Relaxed structures: Nb2V3Rh

In Nb2V3Rh, one Nb atom in 12 was replaced by Zr or Ta. All runs used one cell of 36 atoms, in which the atoms and the lattice relaxed.

Nb2V3Rh (P63/mmc), relaxed in r2SCAN+SOC:
{"group": "P6_3/mmc", "cell": {"a": 5.007, "c": 8.359}, "sites": [["Nb", "4f", "1/3", "2/3", 0.0567], ["Rh", "2a", 0, 0, 0], ["V", "6h", 0.1716, 0.3431, 0.75]]}

Nb2V3Rh (P63/mmc), relaxed in HISS:
{"group": "P6_3/mmc", "cell": {"a": 4.967, "c": 8.295}, "sites": [["Nb", "4f", "1/3", "2/3", 0.0567], ["Rh", "2a", 0, 0, 0], ["V", "6h", 0.1722, 0.3444, 0.75]]}

Zr substituting for Nb in Nb2V3Rh (P63/mmc), 1 in 12, relaxed in r2SCAN:
{"group": "P31m", "cell": {"a": 8.697, "c": 8.372}, "sites": [["Nb", "1a", 0, 0, 0.4433], ["Nb", "2b", "1/3", "2/3", 0.0573], ["Nb", "2b", "1/3", "2/3", 0.444], ["Nb", "3c", 0, 0.3341, 0.5565], ["Nb", "3c", 0, 0.3374, 0.9423], ["Rh", "3c", 0, 0.6663, 0.9999], ["Rh", "3c", 0, 0.667, 0.5003], ["V", "3c", 0, 0.4965, 0.2507], ["V", "3c", 0, 0.8367, 0.7477], ["V", "6d", 0.1627, 0.3367, 0.2511], ["V", "6d", 0.1728, 0.6681, 0.7497], ["Zr", "1a", 0, 0, 0.0572]]}

Zr substituting for Nb in Nb2V3Rh (P63/mmc), 1 in 12, relaxed in PBEsol:
{"group": "P31m", "cell": {"a": 8.613, "c": 8.348}, "sites": [["Nb", "1a", 0, 0, 0.556], ["Nb", "2b", "1/3", "2/3", 0.5555], ["Nb", "2b", "1/3", "2/3", 0.9433], ["Nb", "3c", 0, 0.6626, 0.0573], ["Nb", "3c", 0, 0.666, 0.4439], ["Rh", "3c", 0, 0.333, 0.4997], ["Rh", "3c", 0, 0.3339, 0.0001], ["V", "3c", 0, 0.1632, 0.252], ["V", "3c", 0, 0.5036, 0.7493], ["V", "6d", 0.1627, 0.8261, 0.749], ["V", "6d", 0.1727, 0.5047, 0.2504], ["Zr", "1a", 0, 0, 0.9431]]}

Zr substituting for Nb in Nb2V3Rh (P63/mmc), 1 in 12, relaxed in r2SCAN+SOC:
{"group": "P31m", "cell": {"a": 8.691, "c": 8.382}, "sites": [["Nb", "1a", 0, 0, 0.5569], ["Nb", "2b", "1/3", "2/3", 0.5561], ["Nb", "2b", "1/3", "2/3", 0.9427], ["Nb", "3c", 0, 0.6627, 0.0578], ["Nb", "3c", 0, 0.6657, 0.4435], ["Rh", "3c", 0, 0.333, 0.4996], ["Rh", "3c", 0, 0.3337, 0.0001], ["V", "3c", 0, 0.1634, 0.2523], ["V", "3c", 0, 0.5036, 0.7493], ["V", "6d", 0.1629, 0.8262, 0.7489], ["V", "6d", 0.1727, 0.5047, 0.2503], ["Zr", "1a", 0, 0, 0.9426]]}

Zr substituting for Nb in Nb2V3Rh (P63/mmc), 1 in 12, relaxed in HSE06:
{"group": "P31m", "cell": {"a": 8.645, "c": 8.344}, "sites": [["Nb", "1a", 0, 0, 0.443], ["Nb", "2b", "1/3", "2/3", 0.0574], ["Nb", "2b", "1/3", "2/3", 0.4446], ["Nb", "3c", 0, 0.3341, 0.5558], ["Nb", "3c", 0, 0.338, 0.9428], ["Rh", "3c", 0, 0.6666, 0.9996], ["Rh", "3c", 0, 0.6668, 0.5006], ["V", "3c", 0, 0.4966, 0.2505], ["V", "3c", 0, 0.8369, 0.7475], ["V", "6d", 0.1622, 0.3365, 0.2512], ["V", "6d", 0.1735, 0.6686, 0.7497], ["Zr", "1a", 0, 0, 0.057]]}

Zr substituting for Nb in Nb2V3Rh (P63/mmc), 1 in 12, relaxed in HISS:
{"group": "P31m", "cell": {"a": 8.622, "c": 8.321}, "sites": [["Nb", "1a", 0, 0, 0.5568], ["Nb", "2b", "1/3", "2/3", 0.5566], ["Nb", "2b", "1/3", "2/3", 0.941], ["Nb", "3c", 0, 0.6613, 0.0576], ["Nb", "3c", 0, 0.6654, 0.4441], ["Rh", "3c", 0, 0.333, 0.0006], ["Rh", "3c", 0, 0.3334, 0.4991], ["V", "3c", 0, 0.1635, 0.2527], ["V", "3c", 0, 0.5035, 0.7497], ["V", "6d", 0.162, 0.8256, 0.7487], ["V", "6d", 0.1748, 0.505, 0.2502], ["Zr", "1a", 0, 0, 0.9429]]}

Ta substituting for Nb in Nb2V3Rh (P63/mmc), 1 in 12, relaxed in r2SCAN:
{"group": "P31m", "cell": {"a": 8.674, "c": 8.349}, "sites": [["Nb", "1a", 0, 0, 0.5583], ["Nb", "2b", "1/3", "2/3", 0.5567], ["Nb", "2b", "1/3", "2/3", 0.9432], ["Nb", "3c", 0, 0.6663, 0.0563], ["Nb", "3c", 0, 0.6667, 0.4436], ["Rh", "3c", 0, 0.3326, 0.9999], ["Rh", "3c", 0, 0.3331, 0.4999], ["Ta", "1a", 0, 0, 0.9432], ["V", "3c", 0, 0.1616, 0.2496], ["V", "3c", 0, 0.5045, 0.75], ["V", "6d", 0.1614, 0.8284, 0.7501], ["V", "6d", 0.1718, 0.5048, 0.2501]]}

Ta substituting for Nb in Nb2V3Rh (P63/mmc), 1 in 12, relaxed in PBEsol:
{"group": "P31m", "cell": {"a": 8.593, "c": 8.327}, "sites": [["Nb", "1a", 0, 0, 0.5576], ["Nb", "2b", "1/3", "2/3", 0.5562], ["Nb", "2b", "1/3", "2/3", 0.9437], ["Nb", "3c", 0, 0.6661, 0.056], ["Nb", "3c", 0, 0.6667, 0.444], ["Rh", "3c", 0, 0.3327, 0.9999], ["Rh", "3c", 0, 0.3332, 0.4999], ["Ta", "1a", 0, 0, 0.9438], ["V", "3c", 0, 0.1616, 0.2497], ["V", "3c", 0, 0.5046, 0.75], ["V", "6d", 0.1614, 0.8283, 0.75], ["V", "6d", 0.1719, 0.5048, 0.25]]}

Ta substituting for Nb in Nb2V3Rh (P63/mmc), 1 in 12, relaxed in r2SCAN+SOC:
{"group": "P31m", "cell": {"a": 8.669, "c": 8.359}, "sites": [["Nb", "1a", 0, 0, 0.5584], ["Nb", "2b", "1/3", "2/3", 0.5568], ["Nb", "2b", "1/3", "2/3", 0.9432], ["Nb", "3c", 0, 0.6662, 0.0564], ["Nb", "3c", 0, 0.6666, 0.4435], ["Rh", "3c", 0, 0.3325, 0.9999], ["Rh", "3c", 0, 0.3332, 0.4999], ["Ta", "1a", 0, 0, 0.9431], ["V", "3c", 0, 0.1616, 0.2496], ["V", "3c", 0, 0.5045, 0.75], ["V", "6d", 0.1614, 0.8284, 0.7501], ["V", "6d", 0.1718, 0.5048, 0.2501]]}

Ta substituting for Nb in Nb2V3Rh (P63/mmc), 1 in 12, relaxed in HSE06:
{"group": "P31m", "cell": {"a": 8.627, "c": 8.316}, "sites": [["Nb", "1a", 0, 0, 0.5582], ["Nb", "2b", "1/3", "2/3", 0.5562], ["Nb", "2b", "1/3", "2/3", 0.9435], ["Nb", "3c", 0, 0.6659, 0.0557], ["Nb", "3c", 0, 0.6667, 0.4442], ["Rh", "3c", 0, 0.3326, 0], ["Rh", "3c", 0, 0.3332, 0.4998], ["Ta", "1a", 0, 0, 0.9437], ["V", "3c", 0, 0.1613, 0.2498], ["V", "3c", 0, 0.5046, 0.75], ["V", "6d", 0.161, 0.8279, 0.75], ["V", "6d", 0.1723, 0.5052, 0.2501]]}

Ta substituting for Nb in Nb2V3Rh (P63/mmc), 1 in 12, relaxed in HISS:
{"group": "P31m", "cell": {"a": 8.603, "c": 8.29}, "sites": [["Nb", "1a", 0, 0, 0.5593], ["Nb", "2b", "1/3", "2/3", 0.557], ["Nb", "2b", "1/3", "2/3", 0.9428], ["Nb", "3c", 0, 0.6658, 0.056], ["Nb", "3c", 0, 0.6667, 0.4439], ["Rh", "3c", 0, 0.3326, 0.0001], ["Rh", "3c", 0, 0.3331, 0.4997], ["Ta", "1a", 0, 0, 0.9428], ["V", "3c", 0, 0.1609, 0.2497], ["V", "3c", 0, 0.5045, 0.75], ["V", "6d", 0.1606, 0.8275, 0.75], ["V", "6d", 0.1726, 0.5055, 0.2501]]}
